Relaxed surfaces of GeSiO4 (Cmmm)

Miller indices refer to the conventional cell with roughly a = 6.1 Å, b = 6.1 Å, c = 2.8 Å. A slab's termination, or an adsorbate's site, needn't be the most stable one. Unless it was free, the lattice is the bulk crystal's, which may come from another functional.

A (110) slab (4 Ge, 16 O and 4 Si atoms), relaxed in r2SCAN with the first 12 atoms held:
24
Lattice="2.7703 0 0 0 4.2977 0 0 0 30.6139" pbc="T T F"
O 0 2.935 11.247
Si 1.385 2.126 12.048
O 0 1.317 12.848
O 1.385 3.388 13.324
Ge 0 4.251 14.196
O 1.385 0.817 15.069
O 0 2.888 15.545
Si 1.385 2.08 16.345
O 0 1.271 17.145
O 1.385 3.342 17.621
Ge 0 4.205 18.494
O 1.385 0.771 19.366
O 0 2.745 6.876
Si 1.385 2.267 7.759
O 0 1.219 8.483
O 1.385 3.372 9.057
Ge 0 0.003 9.896
O 1.385 0.861 10.769
O 0 2.843 19.855
Si 1.385 2.034 20.65
O 0 1.177 21.416
O 1.385 3.176 21.984
Ge 0 4.243 22.785
O 1.385 0.452 23.786

A (100) slab (5 Ge, 20 O and 5 Si atoms), relaxed in r2SCAN:
30
Lattice="2.7703 0 0 0 6.0451 0 0 0 28.3965" pbc="T T F"
O 0 0 6.911
Si 1.385 0 7.879
O 1.385 1.853 7.933
O 1.385 4.192 7.933
Ge 0 3.023 8.23
O 0 0 9.201
O 0 3.023 10.03
Ge 0 0 11.073
O 1.385 1.244 11.146
O 1.385 4.801 11.146
Si 1.385 3.023 11.2
O 0 3.023 12.293
O 0 0 13.051
Si 1.385 0 14.198
O 1.385 1.802 14.198
Ge 0 3.023 14.198
O 1.385 4.243 14.198
O 0 0 15.345
O 0 3.023 16.103
Si 1.385 3.023 17.197
Ge 0 0 17.323
O 1.385 1.244 17.251
O 1.385 4.801 17.251
O 0 3.023 18.366
O 0 0 19.196
Ge 0 3.023 20.166
Si 1.385 0 20.517
O 1.385 1.853 20.463
O 1.385 4.192 20.463
O 0 0 21.485

A (010) slab (5 Ge, 20 O and 5 Si atoms), relaxed in r2SCAN:
30
Lattice="2.7703 0 0 0 6.1105 0 0 0 28.4451" pbc="T T F"
O 1.385 0 6.894
Ge 0 0 7.988
O 0 1.971 8.056
O 0 4.14 8.056
Si 1.385 3.055 8.318
O 1.385 0 9.376
O 1.385 3.055 9.998
Si 1.385 0 11.127
O 0 1.153 11.189
O 0 4.958 11.189
Ge 0 3.055 11.252
O 1.385 3.055 12.441
O 1.385 0 12.983
Ge 0 0 14.223
O 0 1.923 14.223
Si 1.385 3.055 14.223
O 0 4.187 14.223
O 1.385 0 15.462
O 1.385 3.055 16.005
Ge 0 3.055 17.193
Si 1.385 0 17.318
O 0 1.153 17.256
O 0 4.958 17.256
O 1.385 3.055 18.447
O 1.385 0 19.069
Si 1.385 3.055 20.127
O 0 1.971 20.389
O 0 4.14 20.389
Ge 0 0 20.457
O 1.385 0 21.551

A (331) slab (9 Ge, 36 O and 9 Si atoms), relaxed in r2SCAN:
54
Lattice="4.2977 0 0 -0.0462 9.3562 0 0 0 24.3573" pbc="T T F"
O 0.459 8.408 6.742
O 2.982 1.107 6.886
O 1.501 3.77 6.963
O 3.278 5.459 6.995
Si 2.132 2.351 7.439
Ge 4.184 6.858 7.365
Ge 4.044 0.12 8.035
O 0.881 1.606 8.227
Si 2.219 4.768 8.224
O 1.267 6.276 8.308
O 3.079 3.208 8.511
O 3.19 7.846 8.477
O 0.927 4.087 9.512
O 3.363 0.871 9.643
O 2.986 5.626 9.624
O 1.244 8.736 9.591
Ge 0.031 2.454 9.697
Si 2.08 7.208 9.683
O 1.346 1.834 10.835
O 0.889 6.547 10.784
Si 2.142 0.232 10.869
Ge 0.017 4.926 10.881
O 2.951 8.028 10.985
O 3.426 3.309 11.058
O 0.877 9.007 12.084
O 2.996 1.115 12.202
Si 2.172 2.704 12.179
O 1.348 4.293 12.155
Ge 0 7.382 12.179
O 3.42 5.757 12.273
O 0.918 2.1 13.299
O 1.347 6.736 13.372
Ge 0.029 0.482 13.476
O 2.998 3.575 13.522
Si 2.202 5.177 13.488
O 3.408 8.218 13.573
Ge 0.015 2.954 14.66
O 0.981 4.537 14.714
Si 2.217 7.557 14.675
O 1.312 9.139 14.734
O 3.417 1.322 14.846
O 3.053 6.029 14.766
O 1.265 2.2 15.847
O 1.108 6.919 15.88
O 3.031 8.488 16.049
Si 2.125 0.641 16.133
O 3.463 3.802 16.13
Ge 0.3 5.288 16.323
Si 2.212 3.057 16.919
Ge 0.114 7.907 16.992
O 2.843 1.638 17.394
O 1.019 9.305 17.362
O 1.362 4.301 17.471
O 3.839 6.357 17.616
